Relaxed surfaces of Ta5C4N4Al2 (P-3m1)

Miller indices refer to the conventional cell with roughly a = 3.1 Å, c = 19.1 Å. A slab's termination, or an adsorbate's site, needn't be the most stable one. Unless it was free, the lattice is the bulk crystal's, which may come from another functional.

A (0001) slab (2 Al, 4 C, 4 N and 5 Ta atoms), relaxed in r2SCAN with the first 7 atoms held:
15
Lattice="3.1872 0 0 -1.5936 2.7602 0 0 0 31.3526" pbc="T T F"
N 0 1.84 11.766
Ta 1.594 0.92 12.612
C 0 0 13.994
Ta 0 1.84 15.295
C 1.594 0.92 16.553
Ta 0 0 17.834
C 0 1.84 19.116
N 0 1.84 7.421
Al 1.594 0.92 7.533
N 1.594 0.92 9.606
Al 0 1.84 9.634
Ta 1.594 0.92 20.368
C 0 0 21.671
Ta 0 1.84 23.068
N 1.594 0.92 23.922
